Relaxed crystal structures

AuGaTe2 (P-4m2), relaxed in r2SCAN+rVV10:
{"group": "P-4m2", "cell": {"a": 4.348, "c": 6.281}, "sites": [["Ga", "1a", 0, 0, 0], ["Au", "1c", 0.5, 0.5, 0.5], ["Te", "2g", 0, 0.5, 0.2457]]}

TlGaSe2 (P-4m2), relaxed in r2SCAN+rVV10:
{"group": "P-4m2", "cell": {"a": 3.892, "c": 7.829}, "sites": [["Ga", "1a", 0, 0, 0], ["Tl", "1c", 0.5, 0.5, 0.5], ["Se", "2g", 0, 0.5, 0.1839]]}

Ga2SiTe (P-4m2), relaxed in PBEsol:
{"group": "P-4m2", "cell": {"a": 4.171, "c": 5.852}, "sites": [["Ga", "2g", 0, 0.5, 0.2958], ["Te", "1a", 0, 0, 0], ["Si", "1c", 0.5, 0.5, 0.5]]}

AgGaTe2 (P-4m2), relaxed in r2SCAN:
{"group": "P-4m2", "cell": {"a": 4.332, "c": 6.548}, "sites": [["Ga", "1a", 0, 0, 0], ["Ag", "1c", 0.5, 0.5, 0.5], ["Te", "2g", 0, 0.5, 0.2373]]}

AgGaTe2 (Pna21), relaxed in r2SCAN+rVV10:
{"group": "Pna2_1", "cell": {"a": 7.515, "b": 8.864, "c": 7.248}, "sites": [["Ga", "4a", 0.0733, 0.1273, 0], ["Ag", "4a", 0.4078, 0.1241, 0.5057], ["Te", "4a", 0.4063, 0.13, 0.8865], ["Te", "4a", 0.0668, 0.1186, 0.3639]]}
